Relaxed crystal structures

WFe (P63/mmc), relaxed in r2SCAN:
{"group": "P6_3/mmc", "cell": {"a": 4.832, "c": 8.122}, "sites": [["Fe", "6h", 0.8273, 0.6546, 0.25], ["W", "2a", 0, 0, 0], ["W", "4f", "1/3", "2/3", 0.0614]]}

HfFe (Cmcm), relaxed in r2SCAN:
{"group": "Cmcm", "cell": {"a": 3.361, "b": 10.237, "c": 3.913}, "sites": [["Hf", "4c", 0, 0.1483, 0.25], ["Fe", "4c", 0, 0.4285, 0.25]]}
